Relaxed structures from a DFT study of interstitial O at the (101) twin boundary in MnP-type NiSi

They can include metastable forms and reference structures, such as a clean host or a free molecule. Learned potentials proposed many of the starting structures, and made any amorphous part.

A periodic cell (Ni112OSi112), relaxed in r2SCAN with the first 40 atoms held:
225
Lattice="6.6893 7.5588 0 -6.6893 7.5588 0 0 0 26.6576" pbc="T T T"
Si -4.18 5.128 0.208
Si 2.509 5.129 0.208
Si -0.836 4.463 0.3
Ni -2.244 6.385 0.345
Ni 0.572 6.385 0.345
Ni 4.445 6.385 0.345
Si -0.836 12.023 0.3
Ni 0.572 13.943 0.345
Ni -2.636 4.137 1.7
Ni 0.964 4.137 1.699
Ni -2.636 11.696 1.7
Ni 0.964 11.696 1.699
Si 0.841 1.821 1.822
Ni -4.182 7.773 1.778
Ni 2.507 7.773 1.778
Si -2.514 9.378 1.822
Si 0.841 9.38 1.822
Si 4.175 9.378 1.822
Ni -0.835 7.816 1.908
Ni 5.854 7.816 1.908
Ni -0.835 4.036 24.75
Ni -0.835 11.595 24.75
Si -2.514 5.599 24.836
Si 0.841 5.6 24.835
Si 4.175 5.599 24.836
Si 0.841 13.159 24.835
Ni 2.507 3.994 24.88
Ni 2.507 11.553 24.88
Ni -5.725 7.917 24.958
Ni -2.636 7.916 24.958
Ni 0.964 7.916 24.958
Ni 4.053 7.916 24.958
Ni -2.244 2.605 26.313
Ni 0.572 2.605 26.313
Ni -2.244 10.165 26.313
Ni 0.572 10.164 26.313
Si -0.836 8.243 26.357
Si 5.853 8.243 26.357
Si -4.18 8.908 26.449
Si 2.509 8.908 26.449
Si -2.507 6.303 2.583
Si 0.832 6.301 2.584
Si 4.183 6.302 2.587
Si 0.831 13.86 2.583
Si -0.837 4.365 3.186
Si -0.837 11.923 3.194
Si 2.508 4.399 3.316
Si 2.508 11.959 3.309
Si -4.178 8.858 3.827
Si 2.506 8.855 3.826
Si -0.836 1.296 3.884
Si -0.842 8.858 3.883
Ni -2.506 2.857 4.021
Ni 0.829 2.862 4.018
Ni -2.506 10.421 4.033
Ni 0.831 10.42 4.018
Ni -4.184 6.605 4.128
Ni -0.836 6.568 4.134
Ni 2.505 6.603 4.135
Ni -0.835 14.126 4.14
Ni -5.835 8.204 5.447
Ni 0.83 8.203 5.447
Ni -0.837 4.352 5.491
Ni 2.503 4.357 5.546
Ni -2.514 8.207 5.462
Ni 4.176 8.196 5.452
Ni -0.827 11.916 5.503
Ni 2.51 11.909 5.533
Si -2.508 5.937 5.666
Si 0.831 5.943 5.693
Si 4.184 5.927 5.678
Si 0.84 13.502 5.693
Si -2.506 2.838 6.283
Si 0.841 2.843 6.285
Si -2.507 10.416 6.305
Si 0.824 10.401 6.285
Si -4.184 8.487 7.037
Si -0.833 8.482 7.032
Si 2.491 8.462 7.007
Si 5.871 8.456 7.003
Si -4.176 5.392 7.62
Si -0.846 5.385 7.606
Si 2.485 5.384 7.668
Si -0.817 12.935 7.653
Ni -5.837 6.959 7.829
Ni -2.51 6.982 7.771
Ni 0.813 6.958 7.828
Ni 4.181 6.954 7.769
Ni -0.824 3.117 7.857
Ni 2.5 3.124 7.88
Ni -0.831 10.679 7.876
Ni 2.494 10.679 7.862
Ni -2.507 4.74 9.147
Ni 0.762 4.756 9.206
Ni -2.507 12.278 9.189
Ni 0.907 12.314 9.207
Ni 2.469 8.416 9.266
Ni 5.894 8.417 9.267
Ni -4.197 8.483 9.312
Ni -0.821 8.482 9.312
Si 4.18 9.989 9.286
Si 0.807 2.469 9.457
Si -2.509 10.035 9.508
Si 0.863 10.027 9.456
Si -2.508 6.927 10.008
Si 4.182 6.909 9.988
Si -5.812 6.926 10.148
Si 0.792 6.927 10.147
Si 2.46 4.978 10.723
Si -0.788 12.538 10.724
Si -4.056 5.008 10.856
Si -0.961 5.008 10.856
O 4.179 9.992 11.134
Ni 0.726 3.505 11.429
Ni 0.944 11.063 11.429
Si -0.842 1.832 11.482
Si 2.511 9.39 11.483
Si -4.196 9.559 11.503
Si -0.824 9.558 11.502
Ni -2.509 11.149 11.549
Ni 2.644 7.14 11.609
Ni 5.716 7.141 11.61
Ni -4.03 7.231 11.645
Ni -0.988 7.231 11.646
Ni -2.509 3.989 12.496
Ni 2.232 4.958 12.975
Si -5.871 6.94 13.006
Si 0.853 6.939 13.006
Ni -0.561 12.516 12.976
Ni -0.401 5.053 13.083
Si 4.18 6.151 13.116
Ni 2.072 12.612 13.082
Si -2.51 6.183 13.151
Si -2.509 10.007 13.522
Ni -0.516 1.206 13.644
Ni 2.187 8.764 13.645
Si 0.86 3.143 13.656
Ni -4.455 8.773 13.671
Ni -0.562 8.773 13.671
Si 0.813 10.701 13.657
Si 4.18 9.677 13.997
Ni 2.67 3.449 15.035
Ni -0.929 3.465 15.046
Ni -0.998 11.008 15.033
Ni 2.601 11.024 15.048
Ni -2.509 7.356 15.112
Ni 4.18 7.403 15.093
Si -4.191 5.786 15.213
Si -0.83 5.785 15.214
Si 2.524 5.763 15.153
Ni -5.873 7.336 15.238
Ni 0.854 7.336 15.238
Si -0.854 13.32 15.155
Si -0.822 1.286 15.93
Si -4.179 8.834 15.915
Si -0.838 8.835 15.915
Si 2.494 8.844 15.931
Si 0.857 3.218 16.532
Si 0.814 10.778 16.532
Si -2.507 3.186 16.648
Si -2.508 10.734 16.667
Si -2.508 6.283 17.182
Si 0.837 6.287 17.221
Si 4.181 6.294 17.166
Si 0.835 13.845 17.221
Ni -0.832 4.72 17.367
Ni 2.507 4.726 17.361
Ni -0.835 12.285 17.362
Ni 2.506 12.279 17.367
Ni 0.841 1.014 17.479
Ni -2.507 8.528 17.471
Ni 4.182 8.536 17.478
Ni 0.829 8.573 17.479
Ni 0.833 3.217 18.838
Ni -4.179 6.931 18.796
Ni -0.84 6.928 18.801
Ni 2.509 6.928 18.793
Ni 5.85 6.925 18.797
Ni 0.833 10.775 18.839
Ni -2.509 3.217 18.878
Ni -2.509 10.78 18.886
Si -0.836 1.627 19.032
Si -4.182 9.195 19.016
Si -0.838 9.187 19.03
Si 2.505 9.194 19.019
Si -0.832 4.72 19.639
Si 2.504 4.728 19.631
Si -0.832 12.281 19.636
Si 2.505 12.285 19.634
Si -5.856 6.649 20.367
Si -2.507 6.645 20.369
Si 0.832 6.649 20.367
Si 4.183 6.647 20.366
Si 0.836 2.184 20.97
Si -2.507 9.735 20.985
Si 0.835 9.743 20.971
Si 4.182 9.735 20.982
Ni -4.182 8.155 21.119
Ni 2.507 8.153 21.118
Ni -2.514 4.441 21.206
Ni 0.843 4.443 21.203
Ni -0.834 8.156 21.16
Ni 5.856 8.154 21.159
Ni -2.515 12.001 21.205
Ni 0.84 12.002 21.203
Ni -0.836 2.8 22.521
Ni 2.506 2.834 22.527
Ni -0.836 10.358 22.522
Ni 2.507 10.394 22.527
Ni -2.505 6.65 22.635
Ni 4.184 6.649 22.633
Ni -5.86 6.65 22.636
Ni 0.831 6.65 22.636
Si -4.182 5.087 22.832
Si -0.837 5.086 22.777
Si 2.508 5.086 22.833
Si -0.838 12.644 22.777
Si -4.182 8.185 23.345
Si 2.508 8.186 23.345
Si -0.836 8.15 23.467
Si 5.852 8.15 23.466
Si 0.831 2.524 24.074
Si -2.506 10.084 24.075
Si 0.833 10.082 24.074
Si 4.183 10.084 24.074

A periodic cell (Ni112OSi112), relaxed in r2SCAN with the first 40 atoms held:
225
Lattice="6.6893 7.5588 0 -6.6893 7.5588 0 0 0 26.6576" pbc="T T T"
Si -4.18 5.128 0.208
Si 2.509 5.129 0.208
Si -0.836 4.463 0.3
Ni -2.244 6.385 0.345
Ni 0.572 6.385 0.345
Ni 4.445 6.385 0.345
Si -0.836 12.023 0.3
Ni 0.572 13.943 0.345
Ni -2.636 4.137 1.7
Ni 0.964 4.137 1.699
Ni -2.636 11.696 1.7
Ni 0.964 11.696 1.699
Si 0.841 1.821 1.822
Ni -4.182 7.773 1.778
Ni 2.507 7.773 1.778
Si -2.514 9.378 1.822
Si 0.841 9.38 1.822
Si 4.175 9.378 1.822
Ni -0.835 7.816 1.908
Ni 5.854 7.816 1.908
Ni -0.835 4.036 24.75
Ni -0.835 11.595 24.75
Si -2.514 5.599 24.836
Si 0.841 5.6 24.835
Si 4.175 5.599 24.836
Si 0.841 13.159 24.835
Ni 2.507 3.994 24.88
Ni 2.507 11.553 24.88
Ni -5.725 7.917 24.958
Ni -2.636 7.916 24.958
Ni 0.964 7.916 24.958
Ni 4.053 7.916 24.958
Ni -2.244 2.605 26.313
Ni 0.572 2.605 26.313
Ni -2.244 10.165 26.313
Ni 0.572 10.164 26.313
Si -0.836 8.243 26.357
Si 5.853 8.243 26.357
Si -4.18 8.908 26.449
Si 2.509 8.908 26.449
Si -2.506 6.302 2.585
Si 0.831 6.3 2.584
Si 4.182 6.302 2.583
Si 0.832 13.859 2.584
Si -0.836 4.364 3.193
Si -0.837 11.923 3.19
Si 2.508 4.399 3.313
Si 2.507 11.958 3.315
Si -4.182 8.855 3.828
Si 2.507 8.857 3.827
Si -0.837 1.298 3.884
Si -0.837 8.854 3.885
Ni -2.505 2.86 4.027
Ni 0.831 2.86 4.024
Ni -2.505 10.416 4.024
Ni 0.829 10.419 4.024
Ni -4.184 6.603 4.133
Ni -0.836 6.567 4.139
Ni 2.505 6.604 4.132
Ni -0.836 14.127 4.137
Ni -0.832 4.356 5.5
Ni 2.51 4.352 5.539
Ni -5.849 8.203 5.455
Ni -2.514 8.196 5.454
Ni 0.843 8.203 5.455
Ni 4.175 8.205 5.45
Ni -0.836 11.913 5.497
Ni 2.506 11.914 5.542
Si -2.507 5.932 5.677
Si 0.837 5.942 5.69
Si 4.182 5.937 5.672
Si 0.834 13.501 5.69
Si -2.507 2.847 6.293
Si 0.834 2.847 6.295
Si -2.507 10.396 6.289
Si 0.83 10.406 6.295
Si -4.187 8.472 7.027
Si -0.83 8.467 7.022
Si 2.504 8.482 7.025
Si 5.856 8.476 7.02
Si -0.829 5.378 7.637
Si 2.513 5.383 7.641
Si -0.845 12.934 7.626
Si -4.191 5.386 7.651
Ni -5.865 6.962 7.823
Ni -2.509 6.964 7.786
Ni 0.84 6.962 7.823
Ni 4.179 6.976 7.768
Ni -0.841 3.118 7.863
Ni 2.517 3.115 7.864
Ni -0.847 10.671 7.86
Ni 2.51 10.681 7.868
Ni -2.507 4.724 9.183
Ni 0.862 4.748 9.187
Ni -2.507 12.263 9.184
Ni 0.807 12.308 9.187
Ni -4.2 8.448 9.295
Ni -0.817 8.448 9.296
Ni 2.512 8.47 9.294
Ni 5.85 8.47 9.294
Si 0.832 2.469 9.43
Si 0.839 10.028 9.43
Si -2.509 10.001 9.47
Si 4.181 10.035 9.492
Si -2.509 6.925 10.016
Si 4.181 6.909 9.989
Si -5.884 6.948 10.126
Si 0.865 6.947 10.127
Si -4.202 5.011 10.72
Si -0.816 5.011 10.721
Si 2.538 5.012 10.765
Si -0.866 12.573 10.766
Ni 0.857 3.514 11.421
Ni 0.811 11.073 11.421
Si -0.844 1.963 11.504
Ni -2.51 3.575 11.528
Si -4.222 9.464 11.463
Si -0.798 9.463 11.461
Si 2.512 9.522 11.505
Ni -2.509 10.999 11.517
Ni -4.088 7.159 11.608
Ni -0.932 7.159 11.61
Ni 2.659 7.202 11.613
Ni 5.7 7.204 11.614
Ni -0.581 4.941 12.968
Ni 2.211 4.998 13.009
Si -5.883 6.846 13.028
Si 0.865 6.846 13.028
Ni 2.251 12.501 12.967
Ni -0.54 12.558 13.009
Si -2.51 6.148 13.081
Si 4.18 6.335 13.166
Si -2.509 9.375 13.354
Si 4.18 10.04 13.518
Si 0.799 3.095 13.626
Ni -4.585 8.688 13.642
Ni -0.432 8.689 13.642
Si 0.873 10.655 13.627
Ni -0.614 1.159 13.676
Ni 2.285 8.717 13.676
O -2.51 10.937 13.927
Ni -0.995 3.449 15.025
Ni -2.508 7.417 15.035
Ni 2.667 11.009 15.026
Ni 2.54 3.466 15.08
Si -4.179 5.772 15.131
Si -0.84 5.77 15.132
Ni -0.87 11.026 15.078
Si 2.505 5.784 15.18
Ni 4.179 7.388 15.154
Si -0.837 13.343 15.181
Ni -5.865 7.318 15.25
Ni 0.845 7.318 15.251
Si -0.829 1.292 15.926
Si -4.2 8.845 15.892
Si -0.818 8.847 15.891
Si 2.499 8.852 15.927
Si 0.814 3.233 16.531
Si 0.857 10.793 16.53
Si -2.508 3.186 16.66
Si -2.508 10.721 16.678
Si -2.508 6.294 17.122
Si 0.845 6.28 17.229
Si 4.181 6.302 17.185
Si 0.825 13.838 17.228
Ni -4.184 4.732 17.351
Ni -0.833 4.73 17.352
Ni 2.537 4.722 17.369
Ni -2.507 8.526 17.449
Ni -0.865 12.281 17.37
Ni 0.846 1.013 17.47
Ni 4.182 8.547 17.479
Ni 0.822 8.573 17.47
Ni 0.844 3.219 18.833
Ni -4.173 6.927 18.783
Ni -0.846 6.924 18.788
Ni 2.511 6.933 18.797
Ni 5.849 6.93 18.801
Ni 0.823 10.778 18.833
Ni -2.509 3.218 18.881
Ni -2.509 10.774 18.896
Si -0.829 1.63 19.027
Si -4.177 9.19 19.014
Si -0.843 9.182 19.027
Si 2.497 9.197 19.014
Si -0.834 4.719 19.627
Si 2.509 4.731 19.638
Si -0.837 12.284 19.643
Si 2.506 12.284 19.621
Si -2.507 6.646 20.363
Si 4.183 6.646 20.372
Si -5.853 6.65 20.361
Si 0.829 6.65 20.361
Si 0.836 2.186 20.966
Si -2.507 9.733 20.987
Si 0.835 9.745 20.966
Si 4.182 9.734 20.983
Ni -4.183 8.152 21.115
Ni 2.506 8.156 21.118
Ni -2.515 4.441 21.201
Ni 0.838 4.445 21.198
Ni -0.833 8.153 21.156
Ni 5.857 8.157 21.16
Ni -2.514 12.001 21.215
Ni 0.846 12.004 21.197
Ni -0.835 2.799 22.521
Ni 2.505 2.835 22.527
Ni -0.835 10.358 22.521
Ni 2.505 10.393 22.526
Ni -5.857 6.649 22.633
Ni -2.506 6.649 22.629
Ni 0.829 6.649 22.633
Ni 4.185 6.651 22.637
Si -4.181 5.085 22.831
Si -0.839 5.085 22.776
Si 2.506 5.087 22.832
Si -0.834 12.645 22.776
Si -4.182 8.185 23.343
Si 2.506 8.186 23.345
Si -0.836 8.149 23.465
Si 5.854 8.151 23.466
Si 0.832 2.524 24.075
Si -2.506 10.084 24.074
Si 0.832 10.082 24.075
Si 4.183 10.084 24.074

A periodic cell (Ni112OSi112), relaxed in r2SCAN with the first 40 atoms held:
225
Lattice="6.6893 7.5588 0 -6.6893 7.5588 0 0 0 26.6576" pbc="T T T"
Si -4.18 5.128 0.208
Si 2.509 5.129 0.208
Si -0.836 4.463 0.3
Ni -2.244 6.385 0.345
Ni 0.572 6.385 0.345
Ni 4.445 6.385 0.345
Si -0.836 12.023 0.3
Ni 0.572 13.943 0.345
Ni -2.636 4.137 1.7
Ni 0.964 4.137 1.699
Ni -2.636 11.696 1.7
Ni 0.964 11.696 1.699
Si 0.841 1.821 1.822
Ni -4.182 7.773 1.778
Ni 2.507 7.773 1.778
Si -2.514 9.378 1.822
Si 0.841 9.38 1.822
Si 4.175 9.378 1.822
Ni -0.835 7.816 1.908
Ni 5.854 7.816 1.908
Ni -0.835 4.036 24.75
Ni -0.835 11.595 24.75
Si -2.514 5.599 24.836
Si 0.841 5.6 24.835
Si 4.175 5.599 24.836
Si 0.841 13.159 24.835
Ni 2.507 3.994 24.88
Ni 2.507 11.553 24.88
Ni -5.725 7.917 24.958
Ni -2.636 7.916 24.958
Ni 0.964 7.916 24.958
Ni 4.053 7.916 24.958
Ni -2.244 2.605 26.313
Ni 0.572 2.605 26.313
Ni -2.244 10.165 26.313
Ni 0.572 10.164 26.313
Si -0.836 8.243 26.357
Si 5.853 8.243 26.357
Si -4.18 8.908 26.449
Si 2.509 8.908 26.449
Si -2.505 6.299 2.582
Si 0.832 6.299 2.583
Si 4.184 6.3 2.584
Si 0.835 13.857 2.584
Si -0.835 4.36 3.187
Si -0.836 11.917 3.189
Si 2.51 4.395 3.31
Si 2.51 11.951 3.311
Si -4.176 8.848 3.825
Si 2.506 8.851 3.824
Si -0.832 1.289 3.882
Si -0.836 8.851 3.883
Ni -2.502 2.851 4.016
Ni 0.835 2.852 4.015
Ni -2.504 10.411 4.026
Ni 0.832 10.412 4.024
Ni -4.175 6.593 4.131
Ni -0.836 6.559 4.137
Ni 2.506 6.596 4.128
Ni -0.834 14.118 4.133
Ni -5.833 8.178 5.437
Ni 4.171 8.181 5.434
Ni -0.829 4.344 5.49
Ni 2.506 4.337 5.533
Ni -2.506 8.189 5.453
Ni 0.839 8.191 5.45
Ni -0.833 11.895 5.494
Ni 2.521 11.895 5.536
Si -2.499 5.926 5.686
Si 0.839 5.927 5.681
Si 4.185 5.916 5.67
Si 0.84 13.472 5.672
Si -2.496 2.821 6.279
Si 0.839 2.819 6.277
Si -2.504 10.391 6.293
Si 0.835 10.391 6.294
Si 5.86 8.44 6.975
Si -4.176 8.453 7.021
Si -0.832 8.457 7.025
Si 2.512 8.456 7.01
Si -4.157 5.362 7.64
Si -0.83 5.358 7.631
Si 2.494 5.36 7.639
Si -0.834 12.908 7.635
Ni -0.825 3.094 7.831
Ni -5.844 6.93 7.783
Ni 0.835 6.949 7.799
Ni 4.179 6.935 7.78
Ni -2.5 6.953 7.803
Ni 2.525 10.655 7.849
Ni 2.504 3.091 7.856
Ni -0.837 10.65 7.865
Ni -2.473 4.698 9.193
Ni 0.823 4.698 9.2
Ni 4.153 4.697 9.159
Ni 5.87 8.393 9.222
Ni 0.877 12.265 9.167
Ni -4.178 8.426 9.287
Ni -0.834 8.444 9.299
Ni 2.518 8.428 9.271
Si 0.84 2.43 9.44
Si 4.204 9.985 9.415
Si -2.522 9.99 9.472
Si 0.853 9.992 9.452
Si -5.836 6.894 10.04
Si 4.179 6.886 10.038
Si -2.508 6.924 10.084
Si 0.855 6.921 10.059
Si -4.112 4.986 10.744
Si -0.836 12.527 10.682
Si -0.83 5.034 10.769
Si 2.471 4.984 10.752
Si -0.795 1.804 11.352
Ni -2.534 11.087 11.431
Ni 0.878 11.106 11.425
Ni -2.423 3.434 11.492
Ni 0.752 3.454 11.514
Si -4.222 9.492 11.529
Si -0.833 9.521 11.502
Si 2.517 9.467 11.475
Ni 5.877 7.099 11.557
Ni -4.22 7.181 11.63
Ni -0.8 7.197 11.609
Ni 2.525 7.168 11.61
Ni 4.286 8.73 12.797
Ni -0.867 12.418 12.949
Ni -3.989 4.915 12.984
Ni 2.49 4.916 12.996
Ni -0.885 4.971 13.025
Si 4.185 6.478 13.129
Si -2.475 6.816 13.123
Si 0.893 13.886 13.074
Si 0.829 6.682 13.169
Si 0.762 10.559 13.545
Si -2.438 10.602 13.59
Si 0.798 2.964 13.699
Ni -0.798 8.732 13.701
Ni 2.074 8.698 13.684
Ni -3.799 8.764 13.668
Si -2.507 3.233 13.765
O 0.173 1.367 14.071
Ni 2.526 3.48 15.077
Ni -5.712 7.409 15.089
Ni -0.798 11.104 15.104
Ni 2.368 11.102 15.095
Si -0.827 13.441 15.094
Ni -0.859 3.703 15.195
Si -4.13 5.806 15.156
Si 2.482 5.789 15.159
Si -0.842 5.898 15.21
Ni 4.132 7.429 15.161
Ni -2.51 7.402 15.285
Ni 0.828 7.383 15.306
Si -0.925 1.434 15.415
Si 2.492 8.927 15.909
Si -4.149 8.924 15.96
Si -0.827 8.909 15.961
Si 0.813 3.244 16.596
Si -2.564 3.288 16.586
Si -2.485 10.816 16.621
Si 0.806 10.795 16.679
Si 0.819 13.938 17.144
Si 4.16 6.355 17.163
Si -2.518 6.322 17.261
Si 0.839 6.305 17.265
Ni 0.724 1.06 17.386
Ni 2.521 4.749 17.381
Ni -4.226 4.794 17.39
Ni -0.848 4.78 17.442
Ni 4.229 8.625 17.416
Ni -0.843 12.371 17.354
Ni -2.504 8.604 17.518
Ni 0.85 8.593 17.523
Ni -4.215 6.965 18.803
Ni -0.839 6.953 18.839
Ni 2.524 6.952 18.807
Ni 5.835 6.966 18.778
Ni -2.522 3.25 18.857
Ni 0.822 3.245 18.86
Ni -2.515 10.802 18.88
Ni 0.839 10.805 18.906
Si -0.851 1.665 19.012
Si -4.228 9.218 18.978
Si 2.54 9.209 19.003
Si -0.836 9.213 19.054
Si 2.508 4.747 19.641
Si -4.189 4.761 19.647
Si -0.842 12.315 19.627
Si -0.845 4.746 19.678
Si -5.88 6.673 20.368
Si -2.525 6.674 20.38
Si 0.843 6.67 20.384
Si 4.188 6.664 20.373
Si 0.828 2.204 20.965
Si 0.836 9.75 20.994
Si -2.514 9.752 20.981
Si 4.178 9.767 20.97
Ni -4.195 8.178 21.113
Ni 2.516 8.174 21.124
Ni -2.529 4.466 21.221
Ni 0.846 4.461 21.217
Ni -0.84 8.169 21.176
Ni 5.846 8.18 21.154
Ni -2.511 12.016 21.209
Ni 0.831 12.02 21.211
Ni -0.842 2.812 22.521
Ni 2.502 2.842 22.526
Ni -0.84 10.362 22.529
Ni 2.508 10.402 22.533
Ni -5.869 6.661 22.635
Ni -2.511 6.663 22.648
Ni 0.833 6.662 22.647
Ni 4.186 6.659 22.638
Si -4.191 5.098 22.839
Si -0.839 5.1 22.78
Si 2.51 5.094 22.837
Si -0.841 12.648 22.782
Si -4.187 8.194 23.343
Si 2.511 8.194 23.348
Si -0.838 8.156 23.474
Si 5.85 8.16 23.464
Si 0.829 2.527 24.075
Si -2.51 10.087 24.076
Si 0.831 10.086 24.077
Si 4.183 10.087 24.078

A periodic cell (Ni112OSi112), relaxed in r2SCAN with the first 40 atoms held:
225
Lattice="6.6893 7.5588 0 -6.6893 7.5588 0 0 0 26.6576" pbc="T T T"
Si -4.18 5.128 0.208
Si 2.509 5.129 0.208
Si -0.836 4.463 0.3
Ni -2.244 6.385 0.345
Ni 0.572 6.385 0.345
Ni 4.445 6.385 0.345
Si -0.836 12.023 0.3
Ni 0.572 13.943 0.345
Ni -2.636 4.137 1.7
Ni 0.964 4.137 1.699
Ni -2.636 11.696 1.7
Ni 0.964 11.696 1.699
Si 0.841 1.821 1.822
Ni -4.182 7.773 1.778
Ni 2.507 7.773 1.778
Si -2.514 9.378 1.822
Si 0.841 9.38 1.822
Si 4.175 9.378 1.822
Ni -0.835 7.816 1.908
Ni 5.854 7.816 1.908
Ni -0.835 4.036 24.75
Ni -0.835 11.595 24.75
Si -2.514 5.599 24.836
Si 0.841 5.6 24.835
Si 4.175 5.599 24.836
Si 0.841 13.159 24.835
Ni 2.507 3.994 24.88
Ni 2.507 11.553 24.88
Ni -5.725 7.917 24.958
Ni -2.636 7.916 24.958
Ni 0.964 7.916 24.958
Ni 4.053 7.916 24.958
Ni -2.244 2.605 26.313
Ni 0.572 2.605 26.313
Ni -2.244 10.165 26.313
Ni 0.572 10.164 26.313
Si -0.836 8.243 26.357
Si 5.853 8.243 26.357
Si -4.18 8.908 26.449
Si 2.509 8.908 26.449
Si -2.505 6.3 2.581
Si 0.831 6.3 2.581
Si 4.182 6.303 2.582
Si 0.834 13.859 2.583
Si -0.835 4.363 3.186
Si -0.836 11.922 3.186
Si 2.509 4.401 3.307
Si 2.509 11.957 3.309
Si -4.175 8.853 3.821
Si 2.503 8.857 3.82
Si -0.833 1.298 3.879
Si -0.838 8.856 3.879
Ni -2.505 2.858 4.013
Ni 0.836 2.858 4.011
Ni -2.505 10.418 4.021
Ni 0.829 10.418 4.018
Ni -4.177 6.599 4.128
Ni -0.836 6.564 4.135
Ni 2.502 6.603 4.126
Ni -0.835 14.126 4.131
Ni -5.831 8.194 5.433
Ni -2.507 8.199 5.448
Ni 0.835 8.201 5.444
Ni 4.167 8.195 5.43
Ni 2.507 4.347 5.53
Ni -0.83 4.354 5.488
Ni -0.835 11.909 5.489
Ni 2.515 11.906 5.532
Si -2.501 5.932 5.676
Si 0.837 5.939 5.683
Si 4.182 5.928 5.662
Si 0.838 13.489 5.672
Si -2.504 2.834 6.275
Si 0.841 2.836 6.273
Si -2.502 10.402 6.285
Si 0.828 10.403 6.284
Si -4.177 8.471 7.015
Si -0.832 8.47 7.019
Si 2.503 8.47 7.004
Si 5.86 8.456 6.963
Si -4.172 5.38 7.634
Si -0.831 5.372 7.63
Si 2.5 5.38 7.63
Si -0.837 12.93 7.628
Ni -0.829 3.112 7.819
Ni -5.847 6.951 7.787
Ni -2.504 6.966 7.78
Ni 0.833 6.962 7.804
Ni 4.176 6.956 7.765
Ni 2.508 10.672 7.841
Ni 2.514 3.112 7.852
Ni -0.839 10.671 7.858
Ni -2.497 4.71 9.182
Ni 0.84 4.736 9.193
Ni 4.161 4.72 9.168
Ni 5.875 8.418 9.206
Ni 0.856 12.298 9.168
Ni -4.178 8.454 9.281
Ni -0.832 8.462 9.29
Ni 2.492 8.451 9.267
Si 0.844 2.457 9.405
Si 0.839 10.024 9.448
Si 4.189 9.99 9.38
Si -2.512 10.017 9.467
Si -2.504 6.924 10.021
Si 4.171 6.92 10.002
Si -5.837 6.934 10.07
Si 0.844 6.962 10.094
Si -4.156 5.009 10.744
Si 2.487 5.027 10.749
Si -0.827 5.058 10.733
Si -0.834 12.58 10.707
Si -0.81 1.846 11.312
Ni -2.432 3.479 11.441
Ni 0.769 3.48 11.448
Ni 0.845 11.099 11.422
Si -4.196 9.511 11.517
Si -0.849 9.528 11.502
Si 2.526 9.5 11.477
Ni -2.528 11.126 11.453
Ni -4.114 7.2 11.594
Ni -0.899 7.21 11.604
Ni 2.579 7.213 11.617
Ni 5.814 7.17 11.558
Ni 4.297 8.827 12.833
Ni -4.324 4.966 12.994
Ni -0.717 4.992 12.994
Ni 2.368 4.972 12.985
Ni -0.69 12.527 12.968
Si 4.201 6.458 13.136
Si -5.839 6.848 13.072
Si 0.825 6.831 13.105
Si -2.521 6.672 13.151
Si -2.484 10.339 13.523
Si 0.889 3.002 13.597
Si -2.555 3.582 13.636
Si 0.768 10.673 13.604
Ni -4.174 8.708 13.674
Ni -0.688 8.749 13.695
Ni 2.064 8.767 13.69
O -0.442 2.038 14.231
Ni 2.55 3.461 15.054
Ni 2.472 11.034 15.105
Ni -0.94 11.074 15.072
Si -0.825 13.431 15.109
Ni -0.839 3.719 15.159
Si -4.108 5.711 15.226
Si 2.467 5.763 15.171
Si -0.842 5.896 15.186
Ni 4.071 7.401 15.168
Ni -5.682 7.272 15.257
Ni -2.544 7.379 15.254
Ni 0.83 7.37 15.299
Si -0.766 1.059 15.595
Si -4.202 8.893 15.939
Si -0.853 8.884 15.943
Si 2.489 8.894 15.931
Si -2.494 3.24 16.607
Si 0.866 3.285 16.64
Si -2.532 10.763 16.649
Si 0.776 10.801 16.612
Si 4.161 6.334 17.169
Si 0.839 13.833 17.248
Si -2.512 6.285 17.26
Si 0.844 6.304 17.266
Ni 0.743 1.044 17.405
Ni -0.825 4.743 17.436
Ni 2.529 4.744 17.413
Ni 4.285 8.614 17.389
Ni -0.878 12.321 17.363
Ni 2.512 12.262 17.417
Ni -2.522 8.565 17.502
Ni 0.822 8.593 17.508
Ni -4.195 6.934 18.818
Ni -0.841 6.934 18.832
Ni 5.842 6.941 18.787
Ni 2.524 6.95 18.813
Ni -2.497 3.221 18.867
Ni 0.842 3.23 18.887
Ni -2.527 10.781 18.893
Ni 0.826 10.782 18.878
Si -0.833 1.646 19.042
Si -4.216 9.189 19.006
Si 2.538 9.207 18.981
Si -0.848 9.196 19.05
Si -0.845 12.291 19.632
Si -0.839 4.728 19.681
Si 2.51 4.742 19.667
Si 2.508 12.279 19.661
Si -5.872 6.653 20.371
Si -2.515 6.65 20.389
Si 0.838 6.659 20.383
Si 4.191 6.656 20.376
Si 0.836 2.19 20.987
Si -2.513 9.739 20.989
Si 0.834 9.739 20.981
Si 4.183 9.749 20.972
Ni -4.188 8.157 21.125
Ni 2.515 8.166 21.116
Ni -2.521 4.448 21.231
Ni 0.845 4.454 21.23
Ni -0.839 8.158 21.175
Ni 5.852 8.163 21.163
Ni -2.507 12.007 21.216
Ni 0.83 12.006 21.208
Ni -0.841 2.804 22.527
Ni 2.507 2.837 22.533
Ni -0.838 10.358 22.526
Ni 2.506 10.396 22.526
Ni -5.865 6.653 22.638
Ni 0.833 6.657 22.647
Ni 4.189 6.654 22.641
Ni -2.511 6.655 22.651
Si -4.19 5.09 22.839
Si -0.839 5.095 22.785
Si 2.512 5.092 22.84
Si -0.837 12.645 22.784
Si -4.185 8.19 23.349
Si 2.51 8.189 23.344
Si -0.837 8.154 23.475
Si 5.852 8.155 23.47
Si 0.831 2.526 24.076
Si -2.507 10.085 24.078
Si 0.832 10.084 24.076
Si 4.181 10.085 24.077
